Relaxed point defects in GdInO3 (P63cm)

Each is one defect in a periodic cell, named by the atoms that it adds and removes. Nearby atoms may have rearranged, and its site needn't be the most stable one. Unless it was free, the lattice is the bulk crystal's, which may come from another functional.

One O vacancy (Gd18In18O53, net moment 42 μB), relaxed in r2SCAN:
89
Lattice="-9.5368 -5.5061 0 9.5368 -5.5061 0 0 0 12.3444" pbc="T T T"
Gd 0 -7.341 0.126
Gd -3.179 -1.835 0.428
Gd 3.179 -1.835 0.427
Gd -3.171 -9.173 0.454
Gd 3.171 -9.171 0.454
Gd -0.001 -3.68 0.454
O -0.911 -9.214 1.2
O -4.159 -7.196 1.225
O 2.078 -7.194 1.2
O -1.167 -5.616 1.2
O -7.583 -5.51 1.225
O 5.127 -5.505 1.226
O -4.154 -3.82 1.226
O 2.205 -3.813 1.225
O -0.973 -1.688 1.226
O -3.128 -9.181 3.002
O 3.157 -9.131 3.002
O -0.029 -3.712 3.002
O -3.179 -1.835 2.999
O 3.179 -1.835 3.014
In -0.968 -9.022 3.311
In -4.22 -7.345 3.319
In 1.939 -7.34 3.311
In -0.971 -5.663 3.311
In -7.424 -5.488 3.319
In 5.299 -5.504 3.319
In -4.241 -3.671 3.319
In 2.107 -3.685 3.319
In -1.059 -1.837 3.319
O -0.022 -10.974 3.656
O -3.134 -5.506 3.656
O 3.157 -5.545 3.656
O -1.14 -9.01 5.413
O -4.319 -7.492 5.395
O 2.015 -7.495 5.413
O -7.247 -5.5 5.395
O -0.875 -5.52 5.413
O 5.465 -5.505 5.395
O -4.323 -3.527 5.395
O 2.029 -3.526 5.395
O -1.142 -1.98 5.395
Gd -3.17 -5.502 6.126
Gd 3.178 -5.516 6.126
Gd 9.529 -5.501 6.126
Gd 0 -7.341 6.623
Gd -6.351 -3.672 6.585
Gd -0.003 -3.664 6.585
Gd 6.353 -3.677 6.585
Gd -3.179 -1.835 6.599
Gd 3.179 -1.835 6.591
O 0.969 -9.323 7.391
O -2.201 -7.19 7.391
O 4.16 -7.193 7.394
O -5.124 -5.513 7.391
O 1.231 -5.511 7.391
O 7.585 -5.512 7.394
O -2.208 -3.813 7.394
O 4.145 -3.818 7.391
O 0.978 -1.681 7.391
O -6.347 -3.671 9.154
O -0.005 -3.661 9.154
O 6.352 -3.68 9.154
O -3.179 -1.835 9.2
O 3.179 -1.835 9.185
O 0 -7.341 9.284
In 1.072 -9.208 9.463
In -2.152 -7.337 9.463
In 4.239 -7.346 9.498
In -5.3 -5.504 9.492
In 1.08 -5.48 9.463
In 7.414 -5.504 9.498
In -2.116 -3.668 9.498
In 4.241 -3.671 9.492
In 1.058 -1.838 9.492
O -3.183 -5.493 9.855
O 3.192 -5.509 9.855
O -0.009 -0.01 9.855
O 1.194 -9.078 11.529
O -2.101 -7.507 11.529
O 0.907 -5.439 11.529
O 4.31 -7.49 11.588
O -5.469 -5.497 11.576
O 7.253 -5.493 11.588
O -2.026 -3.535 11.588
O 4.331 -3.527 11.576
O 1.137 -1.987 11.576
Gd -3.188 -5.509 12.334
Gd 3.181 -5.496 12.334
Gd 0.007 -0.007 12.334
